Relaxed structures from a DFT study of randomly placed interstitial H atoms in RuAl (Pm-3m); 6.1 per 100 lattice sites

They can include metastable forms, forms that only their symmetry keeps from distorting, and reference structures, such as a clean host or a free molecule. Many lattices were held, and may come from another functional. Learned potentials proposed many of the starting structures, and made any amorphous part.

A periodic cell (106 Al, 13 H and 106 Ru atoms), relaxed in PBEsol with the lattice free:
225
Lattice="-0.0011 -11.959 5.9936 2.9901 -5.9809 -11.9905 14.9441 2.9907 2.9958" pbc="T T T"
Al 4.466 -7.469 -10.483
Ru 2.96 -8.978 -9.01
Ru 5.978 -8.983 -9.007
Ru 2.983 -5.97 -9.03
Ru 5.968 -5.953 -9.018
Ru 8.991 -5.961 -9.017
Ru 11.948 -5.957 -9.012
Ru 17.916 -2.994 -8.996
Al 4.43 -7.467 -7.619
Al 7.482 -7.414 -7.627
Al 4.461 -13.444 -7.48
Al 4.449 -10.467 -7.507
Al 7.499 -10.478 -7.51
Al 10.475 -7.469 -7.513
Al 13.354 -7.476 -7.546
Al 4.473 -4.479 -7.509
Al 7.497 -4.478 -7.517
Al 10.453 -4.498 -7.478
Al 13.442 -4.486 -7.494
Al 16.432 -4.483 -7.515
H 14.937 -7.473 -6.591
Ru 2.985 -14.954 -5.999
Ru 5.979 -14.958 -6.009
Ru 2.975 -11.967 -5.988
Ru 5.989 -11.958 -6.012
Ru 11.951 -11.958 -5.999
Ru 8.99 -11.945 -5.978
Ru 2.998 -8.96 -6
Ru 5.957 -9.016 -6.021
Ru 9.024 -8.983 -5.999
Ru 11.949 -8.965 -5.993
Ru 14.941 -9.03 -5.977
Ru 17.904 -8.955 -5.982
H 7.494 -8.315 -6.011
H 5.301 -7.463 -6.006
Ru 2.991 -5.969 -6
Ru 8.978 -6.006 -6.014
Ru 11.954 -5.989 -5.995
Ru 5.995 -5.938 -6.006
Ru 14.942 -5.918 -5.975
Ru 2.983 -2.993 -6.001
Ru 5.989 -3.024 -5.989
Ru 8.987 -2.972 -6.014
Ru 11.94 -2.999 -5.998
Ru 14.951 -3.018 -5.988
Al 13.505 -13.458 -4.621
Al 4.521 -10.476 -4.582
Al 7.559 -4.481 -4.593
Al 16.491 -1.492 -4.607
Al 4.472 -16.438 -4.519
Al 7.48 -16.445 -4.515
Al 4.508 -13.462 -4.524
Al 7.475 -13.455 -4.498
Al 10.459 -13.456 -4.51
Al 7.481 -10.482 -4.478
Al 10.47 -10.457 -4.488
Al 13.438 -10.473 -4.501
Al 16.442 -10.48 -4.476
Al 10.466 -7.468 -4.479
Al 13.439 -7.467 -4.488
Al 16.433 -7.467 -4.472
Al 4.458 -4.48 -4.499
Al 10.459 -4.488 -4.505
Al 13.411 -4.481 -4.496
Al 16.467 -4.474 -4.49
Al 10.468 -1.503 -4.48
Al 13.433 -1.51 -4.51
Al 4.416 -7.479 -4.404
Al 7.504 -7.429 -4.393
Al 1.548 -4.482 -4.382
Ru 2.96 -12.007 -3.065
Ru 5.987 -14.972 -3.025
Ru 8.977 -14.955 -3.014
Ru 11.939 -15.007 -3.009
Ru 3.002 -14.92 -3.019
Ru 14.929 -14.943 -3.002
H 12.619 -13.475 -3.015
Ru 5.973 -11.963 -3.004
Ru 8.97 -11.969 -3
Ru 14.921 -11.979 -3.008
Ru 11.955 -11.931 -3.01
H 3.629 -10.468 -2.97
Ru 5.98 -8.974 -3.003
Ru 8.967 -8.972 -2.991
Ru 11.969 -8.965 -3.002
Ru 14.927 -8.971 -3.005
Ru 2.946 -8.94 -2.973
Ru 2.986 -5.987 -2.964
Ru 5.968 -6.009 -3.004
Ru 8.982 -5.952 -2.981
Ru 11.947 -5.974 -2.993
Ru 14.935 -5.96 -3.005
H 6.647 -4.471 -3.001
Ru 3.004 -2.971 -2.974
Ru 8.969 -2.997 -2.991
Ru 11.947 -2.989 -2.993
Ru 14.924 -3.037 -2.999
Ru 5.969 -2.936 -3
H 15.614 -1.504 -2.998
Al 10.498 -10.45 -1.572
Al 4.516 -4.475 -1.552
Al 4.588 -13.512 -1.491
Al 7.463 -13.481 -1.53
Al 10.459 -13.464 -1.517
Al 16.433 -13.451 -1.517
H 2.994 -12.561 -1.48
Al 1.447 -10.466 -1.496
Al 7.474 -10.476 -1.515
Al 13.446 -10.465 -1.497
Al 16.4 -10.484 -1.534
Al 1.453 -7.474 -1.501
Al 4.513 -7.482 -1.491
Al 7.473 -7.457 -1.509
Al 10.472 -7.478 -1.513
Al 13.443 -7.466 -1.503
Al 16.406 -7.464 -1.532
Al 1.483 -4.475 -1.506
Al 10.461 -4.468 -1.489
Al 13.429 -4.486 -1.488
Al 16.44 -4.467 -1.512
Al 1.481 -1.467 -1.524
Al 4.487 -1.468 -1.488
Al 7.484 -1.499 -1.487
Al 10.457 -1.497 -1.499
Al 13.434 -1.509 -1.479
Al 13.483 -13.474 -1.397
Al 4.577 -10.477 -1.395
Al 7.539 -4.471 -1.387
Ru 3.002 -8.973 -0.059
Ru 6.011 -11.983 0.015
Ru 8.945 -12.03 0
Ru 11.921 -11.972 -0.018
Ru 14.943 -11.977 -0.02
H 9.535 -10.466 0.011
Ru 6.024 -8.97 0.007
Ru 11.95 -8.968 0.006
Ru 14.924 -8.969 -0.004
Ru 8.949 -8.901 0.007
Ru 2.963 -6.048 0.004
Ru 5.989 -5.957 -0.009
Ru 8.988 -6 0.016
Ru 11.933 -5.965 -0.014
Ru 14.946 -5.963 -0.025
H 3.519 -4.478 0.03
Ru 5.973 -2.982 0.005
Ru 8.984 -2.97 0.023
Ru 11.945 -2.985 0.011
Ru 14.928 -2.989 0.001
Ru 2.962 -2.908 -0.001
Ru 2.985 -0.009 0.008
Ru 5.989 -0.005 0.004
Ru 8.967 -0.006 -0.001
Ru 11.947 -0.006 0.006
Ru 14.926 -0.001 0.011
Ru 2.976 -11.939 0.066
Al 13.422 -10.572 1.429
Al 4.564 -7.47 1.404
Al 13.444 -7.363 1.442
Al 1.496 -13.481 1.527
Al 4.482 -13.457 1.478
Al 7.479 -13.479 1.509
Al 1.421 -10.525 1.521
Al 4.533 -10.466 1.506
Al 7.472 -10.464 1.524
Al 16.348 -10.527 1.49
H 2.435 -8.945 1.505
Al 7.468 -7.457 1.525
Al 10.476 -7.469 1.513
Al 1.402 -7.394 1.51
Al 1.464 -4.47 1.487
Al 7.476 -4.49 1.498
Al 10.465 -4.485 1.505
Al 13.435 -4.484 1.494
Al 4.492 -1.486 1.507
Al 7.476 -1.494 1.497
Al 10.462 -1.485 1.51
Al 13.434 -1.488 1.498
Al 10.472 1.495 1.485
Al 13.425 1.493 1.509
Al 10.504 -10.477 1.586
Al 4.548 -4.481 1.573
H 13.434 -8.968 2.33
Ru 5.987 -11.976 3
Ru 8.958 -11.966 2.998
Ru 11.96 -11.98 3.014
Ru 2.997 -11.944 2.987
Ru 14.915 -11.936 3.013
Ru 5.976 -8.962 3.012
Ru 8.974 -8.967 3.003
Ru 11.911 -8.962 3.029
Ru 14.971 -8.997 3.005
H 3.622 -7.473 2.992
Ru 5.988 -5.992 3.012
Ru 8.97 -5.977 2.998
Ru 11.953 -5.971 3.005
Ru 14.937 -5.978 3.002
Ru 2.967 -5.931 2.99
Ru 5.998 -2.981 3
Ru 8.959 -3.001 2.978
Ru 11.948 -2.985 3.002
Ru 14.932 -2.98 2.964
Ru 11.942 -0.001 3.006
Ru 14.947 0.02 2.974
Ru 2.994 -9.031 3.083
Al 13.523 -1.492 4.432
Al 1.467 -10.496 4.517
Al 4.512 -10.496 4.519
Al 7.474 -10.468 4.488
Al 10.447 -10.485 4.505
Al 13.434 -10.479 4.516
Al 7.48 -7.477 4.503
Al 10.452 -7.454 4.504
Al 13.451 -7.46 4.505
Al 7.487 -4.492 4.481
Al 10.445 -4.48 4.491
Al 13.458 -4.476 4.48
Al 4.548 -7.465 4.601
Ru 5.994 -8.979 6.004
Ru 8.964 -8.972 5.985
Ru 11.963 -8.984 5.976
Ru 14.915 -8.983 6.003
Ru 11.97 -5.953 5.976
Ru 14.941 -5.978 6.002
Al 7.474 -10.468 7.462
Al 13.437 -7.472 7.487

A periodic cell (106 Al, 13 H and 106 Ru atoms), relaxed in PBEsol with the lattice free:
225
Lattice="-2.9933 5.9832 -11.9602 2.9942 -11.9701 -5.9823 -14.9657 -2.9911 0" pbc="T T T"
H -13.462 -8.937 -17.43
Al -7.484 -7.489 -16.455
Al -7.481 -4.591 -16.503
Al -4.505 -4.494 -16.463
Al -10.441 -7.472 -16.436
Al -4.5 -7.476 -16.45
Al -13.46 -7.407 -16.361
Al -1.538 -4.497 -16.32
H -7.485 -2.99 -15.583
Ru -11.928 -8.95 -14.954
Ru -5.992 -6.008 -14.969
Ru 0.021 -6.029 -14.962
Ru -3.021 -2.953 -14.987
Ru -8.958 -8.979 -14.948
Ru -14.967 -5.976 -14.924
Ru -11.95 -5.973 -14.939
Ru -8.975 -5.985 -14.94
Ru -3.05 -5.955 -14.925
Ru -14.95 -3.001 -14.936
Ru -11.951 -2.995 -14.941
Ru -9.03 -2.986 -14.925
Ru -5.932 -2.98 -14.947
Al -13.322 -10.423 -13.452
Al -13.455 -7.488 -13.454
Al -10.47 -7.489 -13.465
Al -7.471 -7.491 -13.465
Al -1.631 -7.426 -13.452
Al -7.442 -4.503 -13.526
Al -16.331 -1.458 -13.451
Al -13.443 -1.502 -13.453
Al -7.476 -1.48 -13.456
Al -7.499 1.496 -13.459
Al -4.617 1.54 -13.461
Al -10.444 -10.466 -13.444
H 0.003 -8.249 -13.437
Al -4.512 -7.484 -13.44
Al -13.448 -4.493 -13.445
Al -10.486 -4.502 -13.438
Al -4.596 -4.54 -13.425
Al -1.398 -4.549 -13.444
H -2.99 -3.6 -13.438
Al -10.493 -1.474 -13.448
Al -4.507 -1.477 -13.421
Al -1.476 -1.497 -13.433
H -2.992 0.66 -13.444
Ru -8.965 -8.969 -11.96
Ru -5.983 -8.978 -11.956
Ru -3.011 -8.976 -11.95
Ru -14.949 -5.993 -11.958
Ru 0.022 -6.022 -11.965
H -8.437 -4.489 -11.953
Ru -14.936 -3.001 -11.955
Ru -6.009 -2.992 -11.954
Ru -8.999 -2.918 -11.954
Ru -14.921 0.015 -11.96
Ru -11.96 0.006 -11.953
Ru -8.976 -0.008 -11.954
Ru -6.004 0.003 -11.958
Ru -14.878 3.012 -11.992
Ru -8.976 2.997 -11.963
Ru -6.022 3.004 -11.953
Ru -2.995 2.976 -12
Ru -3.074 5.907 -11.971
Ru -11.946 -8.962 -11.947
Ru -0.003 -9 -11.929
Ru -8.995 -6.063 -11.949
Ru -11.963 -5.996 -11.947
Ru -6.017 -6.005 -11.94
Ru -3.019 -5.966 -11.945
Ru -11.962 -2.995 -11.946
Ru -2.993 -2.973 -11.883
Ru -2.987 -0.011 -11.898
Ru -11.956 2.98 -11.95
Al -13.451 -10.475 -10.47
Al -10.474 -10.46 -10.478
Al -7.454 -10.456 -10.471
Al -4.495 -10.464 -10.456
Al -13.463 -7.504 -10.473
Al -4.489 -7.479 -10.457
Al -1.52 -7.471 -10.475
Al -13.451 -4.5 -10.461
Al -10.478 -4.487 -10.453
Al -4.53 -4.507 -10.463
Al -1.467 -4.53 -10.487
Al -16.4 -1.495 -10.484
Al -13.443 -1.492 -10.467
Al -7.476 -1.485 -10.453
Al -1.443 -1.491 -10.45
Al -13.437 1.499 -10.451
Al -10.455 1.5 -10.468
Al -7.499 1.5 -10.468
Al -4.542 1.503 -10.481
H -3.011 3.715 -10.485
Al -10.47 -7.507 -10.44
Al -7.468 -7.505 -10.446
Al -7.438 -4.496 -10.381
Al -10.487 -1.485 -10.44
Al -4.537 -1.49 -10.449
Al -16.304 1.471 -10.418
Al -4.652 4.536 -10.436
Ru -11.965 -11.953 -8.965
Ru -5.968 -11.957 -8.969
Ru -8.965 -11.941 -9.024
Ru -11.97 -8.989 -8.967
Ru -8.965 -8.988 -8.965
Ru -5.975 -8.976 -8.957
Ru -2.999 -8.968 -8.962
Ru -0.022 -8.953 -8.999
Ru -11.955 -6.016 -8.985
Ru -8.963 -6.006 -8.982
Ru -2.992 -5.978 -8.962
Ru 0.005 -6.01 -8.975
Ru -2.987 -3.072 -8.994
Ru -14.925 -2.986 -8.966
Ru -11.975 -2.996 -8.957
Ru -8.966 -2.98 -8.982
Ru -5.991 -2.994 -8.959
Ru 0.008 -3.035 -9.003
Ru -14.934 -0.005 -8.964
Ru -11.944 0.022 -8.974
Ru -8.975 0.01 -8.967
Ru -6.012 0.015 -8.97
Ru -2.989 0.072 -8.989
Ru -8.978 2.995 -8.969
Ru -6.016 2.988 -8.96
Ru -2.995 2.962 -8.968
Ru -5.982 -6.007 -8.948
H -2.998 -1.5 -8.412
Al 1.426 -10.465 -7.606
Al -10.419 -4.501 -7.58
Al -10.564 -13.514 -7.505
H -8.965 -12.576 -7.474
Al -10.466 -10.457 -7.482
Al -7.463 -10.46 -7.465
Al -4.488 -10.474 -7.47
Al -1.499 -10.461 -7.491
Al -13.473 -7.515 -7.492
Al -10.456 -7.497 -7.478
Al -7.487 -7.495 -7.463
Al -4.483 -7.479 -7.464
Al -1.493 -7.488 -7.463
Al 1.489 -7.489 -7.471
Al -13.461 -4.623 -7.539
Al -7.495 -4.488 -7.476
Al -4.516 -4.496 -7.476
Al -1.459 -4.506 -7.479
Al -10.456 -1.483 -7.486
Al -7.499 -1.496 -7.465
Al -4.646 -1.486 -7.463
Al -1.333 -1.519 -7.487
Al -13.443 -1.384 -7.515
Al -10.469 1.498 -7.465
Al -7.496 1.499 -7.465
Al -4.538 1.491 -7.461
Al -1.448 1.495 -7.469
H -13.468 -3.009 -6.656
H -2.982 -1.501 -6.559
Ru -5.989 -11.977 -5.993
Ru -2.978 -11.982 -6.003
Ru -11.946 -11.935 -5.977
Ru -0.01 -11.944 -6.002
H 2.318 -10.465 -5.989
Ru -11.965 -8.98 -5.981
Ru -8.973 -8.984 -5.974
Ru -5.973 -8.972 -5.97
Ru -3.001 -8.982 -5.982
Ru 0.01 -8.991 -5.969
Ru -11.982 -6.059 -5.974
Ru -8.985 -5.986 -5.982
Ru -6.007 -5.976 -5.995
Ru -2.983 -5.957 -6.002
Ru 0.011 -5.994 -5.97
H -11.342 -4.514 -5.976
Ru -2.995 -3.068 -5.971
Ru -8.991 -3 -5.981
Ru -6.006 -3.004 -5.967
Ru 0.018 -3.022 -5.963
Ru -11.93 -2.938 -5.96
Ru -14.946 0.002 -5.967
Ru -11.95 -0.005 -5.953
Ru -8.975 0.004 -5.977
Ru -6.011 0.01 -5.96
Ru -2.985 0.065 -5.968
Ru -8.975 -11.954 -5.918
Ru -14.99 -2.997 -5.948
Al -10.472 -10.451 -4.452
Al -7.458 -10.467 -4.481
Al -13.463 -7.501 -4.453
Al -10.452 -7.498 -4.474
Al -7.483 -7.477 -4.498
Al -1.524 -7.466 -4.528
Al 1.526 -7.483 -4.492
Al -4.49 -7.375 -4.544
Al -13.469 -4.512 -4.458
Al -7.482 -4.499 -4.485
Al -4.516 -4.504 -4.477
Al -1.483 -4.502 -4.467
Al -10.434 -1.488 -4.46
Al -7.487 -1.496 -4.486
Al -4.518 -1.496 -4.493
Al -1.495 -1.53 -4.474
Al -4.526 1.501 -4.466
Al -1.477 1.513 -4.457
Al -10.406 -4.492 -4.384
Al -13.478 -1.488 -4.449
Ru -11.944 -5.984 -3.004
Ru -8.955 -5.998 -2.982
Ru -5.99 -5.987 -2.986
Ru -2.998 -5.988 -2.99
Ru 0 -6.014 -3.022
Ru -14.979 -3.025 -2.997
Ru -11.961 -2.987 -2.983
Ru -8.933 -2.997 -2.99
Ru -5.991 -2.993 -2.989
Ru -3.025 -2.991 -3.019
Ru 0.001 -3.015 -2.968
Ru -5.997 0 -2.986
Ru -3.021 -0.015 -3.017
Al -13.441 -4.51 -1.521
Al -10.439 -4.5 -1.51
Al -7.47 -4.491 -1.485
Al -10.357 -1.532 -1.522
Al -7.472 -1.497 -1.489
Al -4.492 -1.496 -1.507
Al -1.545 -1.524 -1.526

A periodic cell (106 Al, 13 H and 106 Ru atoms), relaxed in PBEsol with the lattice free:
225
Lattice="0.0006 -5.9764 11.9769 -8.977 8.9684 5.9899 -11.97 -8.9681 -2.9966" pbc="T T T"
Al -13.475 -7.465 -1.535
Al -10.473 -7.461 -1.519
Ru -11.976 -8.937 -0.07
Ru -14.937 -5.99 -0.033
Ru -11.977 -5.986 0
Ru -8.994 -5.985 -0.029
Ru -8.979 -2.969 -0.007
Ru -5.975 -2.975 0
Ru 0 -0.001 0.002
Al -16.439 -4.513 1.36
Al -7.477 -4.526 1.375
H -11.956 -9.496 1.502
Al -13.49 -7.471 1.502
Al -10.459 -7.465 1.48
Al -13.475 -4.48 1.475
Al -10.471 -4.462 1.454
Al -4.504 -4.511 1.483
Al -13.452 -1.487 1.483
Al -10.482 -1.486 1.491
Al -7.479 -1.487 1.487
Al -4.485 -1.468 1.482
Al -1.492 -1.492 1.473
Al -4.485 1.491 1.485
Ru -11.963 -5.956 2.928
Ru -2.998 -3.005 2.928
Ru -11.978 -11.936 2.996
Ru -8.981 -9.02 2.987
H -8.33 -7.464 2.992
Ru -14.977 -5.963 2.988
Ru -6.024 -5.993 2.981
Ru -8.983 -5.912 2.99
H -16.457 -3.634 2.983
H -7.471 -3.644 2.995
Ru -18.006 -2.974 2.983
Ru -14.91 -2.971 2.988
Ru -11.97 -2.994 2.982
Ru -9.019 -2.982 2.99
Ru -5.929 -2.979 2.99
Ru -17.957 -0.071 3.002
Ru -14.953 -0.002 2.992
Ru -11.982 0.004 2.979
Ru -8.977 -0.007 2.99
Ru -5.994 0.01 2.977
Ru -2.977 0.001 2.976
Ru -8.993 2.984 2.994
Ru -5.989 2.976 2.974
Ru -11.959 -8.924 3.071
Al -4.457 1.499 4.445
Al -10.464 -10.477 4.511
Al -13.465 -10.445 4.495
Al -13.577 -7.503 4.496
Al -10.364 -7.5 4.52
H -11.969 -6.57 4.491
Al -4.548 -4.596 4.492
Al -13.467 -4.479 4.487
Al -10.474 -4.468 4.513
H -3.59 -3.019 4.5
Al -19.469 -1.507 4.513
Al -16.443 -1.497 4.5
Al -13.442 -1.492 4.498
Al -10.5 -1.502 4.477
Al -7.472 -1.491 4.49
Al -1.572 -1.521 4.495
Al -4.523 -1.409 4.476
Al -16.455 1.473 4.495
Al -10.507 1.484 4.458
Al -7.474 1.504 4.456
Al -13.45 4.507 4.494
Al -10.482 4.525 4.491
Al -7.486 4.482 4.463
Al -7.427 -7.481 4.609
Al -16.445 -4.526 4.599
Al -7.465 -4.534 4.609
Al -13.458 1.44 4.57
Ru -9.033 0.027 5.948
Ru -14.944 2.993 5.949
Ru -11.991 -11.935 5.983
Ru -14.964 -8.995 5.997
Ru -11.968 -8.954 5.979
Ru -8.967 -8.981 6.013
Ru -14.936 -5.976 6.002
Ru -8.982 -5.982 6.019
Ru -5.97 -5.996 6.036
Ru -17.932 -2.988 5.987
Ru -14.956 -2.988 5.985
Ru -11.976 -3.003 5.991
Ru -8.964 -2.984 5.985
Ru -5.966 -2.982 5.988
Ru -17.964 -0.004 5.981
Ru -14.958 -0.025 5.983
Ru -11.965 0.004 6
Ru -5.929 0.033 5.983
Ru -3.01 -0.005 5.984
Ru -11.963 2.995 5.982
Ru -9.055 2.988 5.958
Ru -5.887 3.003 5.961
Ru -11.977 5.984 6.004
Ru -8.963 5.977 5.982
Ru -11.968 -5.961 6.055
Ru -2.984 -3 6.063
H -7.471 2.957 6.46
H -7.49 0.021 6.56
Al -16.414 -7.478 7.404
Al -10.467 -1.469 7.377
Al -16.416 1.492 7.366
Al -13.466 -10.455 7.492
Al -10.49 -10.457 7.479
Al -13.47 -7.49 7.495
Al -10.468 -7.486 7.503
Al -7.481 -7.482 7.512
Al -4.497 -7.451 7.525
Al -16.441 -4.474 7.496
Al -13.492 -4.476 7.501
Al -10.458 -4.473 7.494
Al -7.462 -4.491 7.488
Al -4.494 -4.491 7.509
Al -1.482 -4.498 7.494
Al -19.379 -1.555 7.476
Al -7.47 -1.574 7.53
Al -16.446 -1.504 7.484
Al -13.488 -1.511 7.473
Al -4.501 -1.497 7.505
Al -13.486 1.516 7.476
Al -10.476 1.511 7.5
Al -4.481 1.497 7.519
Al -10.469 4.485 7.478
Al -7.484 4.548 7.536
Al -7.49 1.511 7.624
Ru -11.998 -0.005 8.903
Ru -11.973 -11.946 8.977
Ru -8.97 -11.885 8.996
Ru -14.973 -8.967 8.983
Ru -11.972 -8.966 8.98
Ru -8.981 -8.978 8.987
Ru -5.982 -8.967 8.992
H -17.394 -7.471 8.975
Ru -14.974 -5.992 8.986
Ru -11.97 -5.974 8.972
Ru -8.973 -5.978 8.991
Ru -5.986 -5.978 9.002
Ru -2.985 -5.975 8.995
Ru -17.98 -5.904 8.986
Ru -17.936 -2.995 9.004
Ru -14.961 -2.984 8.999
Ru -12.019 -2.996 8.995
Ru -8.934 -3.021 8.999
Ru -5.981 -3.006 9.006
Ru -2.987 -2.992 8.98
H -10.472 -2.337 8.985
Ru -14.973 0.01 8.981
Ru -9.011 -0.021 8.992
Ru -5.987 -0.015 8.999
Ru -11.976 2.988 8.984
Ru -8.983 3.019 8.985
Ru -5.988 2.997 9.012
Ru -9.004 5.996 8.999
Al -13.459 -10.456 10.467
Al -10.498 -10.445 10.49
Al -7.478 -10.427 10.5
Al -13.456 -7.474 10.459
Al -10.47 -7.473 10.463
Al -7.479 -7.472 10.478
Al -4.481 -7.472 10.477
Al -19.468 -4.455 10.503
Al -16.444 -4.483 10.492
Al -13.471 -4.499 10.48
Al -10.476 -4.501 10.495
Al -7.466 -4.5 10.504
Al -4.482 -4.484 10.487
Al -1.498 -4.48 10.482
Al -16.45 -1.488 10.495
Al -13.477 -1.486 10.482
Al -7.496 -1.505 10.48
Al -4.482 -1.508 10.48
H -11.463 0.023 10.48
Al -13.481 1.502 10.475
Al -7.499 1.493 10.473
Al -10.426 1.579 10.489
Al -10.473 4.481 10.495
Al -7.492 4.519 10.472
Al -16.427 -7.478 10.557
Al -10.423 -1.522 10.62
Ru -14.939 -8.965 11.967
Ru -11.974 -8.954 11.966
Ru -17.958 -5.967 11.981
Ru -14.948 -5.997 11.958
Ru -11.957 -5.993 11.956
Ru -8.976 -5.986 11.975
Ru -5.978 -5.98 11.975
Ru -2.992 -5.975 11.966
Ru -17.949 -2.994 11.992
Ru -14.95 -2.979 11.967
Ru -11.974 -2.991 11.983
Ru -8.96 -3.016 11.994
Ru -5.981 -2.98 11.983
Ru -2.992 -2.983 11.972
Ru -6.009 -0.069 11.982
Ru -14.939 -0.007 12.002
Ru -8.965 0.022 11.992
Ru -11.974 2.989 11.987
Ru -8.956 3.011 11.986
Ru -11.997 0.013 12.063
Al -19.545 -4.476 13.425
Al -16.369 -4.497 13.419
Al -13.46 -4.536 13.378
Al -16.445 -7.468 13.456
Al -10.472 -4.499 13.464
Al -7.482 -4.493 13.469
Al -16.45 -1.481 13.461
Al -13.478 -1.507 13.491
Al -10.447 -1.49 13.47
Al -7.499 -1.507 13.496
Al -4.478 -1.498 13.477
Al -10.465 1.515 13.476
Al -7.484 1.507 13.49
H -17.956 -4.481 14.39
H -13.468 -3.587 14.964
Ru -15.025 -2.972 14.98
Ru -11.914 -2.966 14.961
Ru -11.966 0.01 14.959
Ru -8.982 0.01 14.968
Ru -5.992 0.005 14.964
Ru -8.993 2.986 14.965
Al -7.5 1.504 16.443
Al -10.476 1.492 16.478
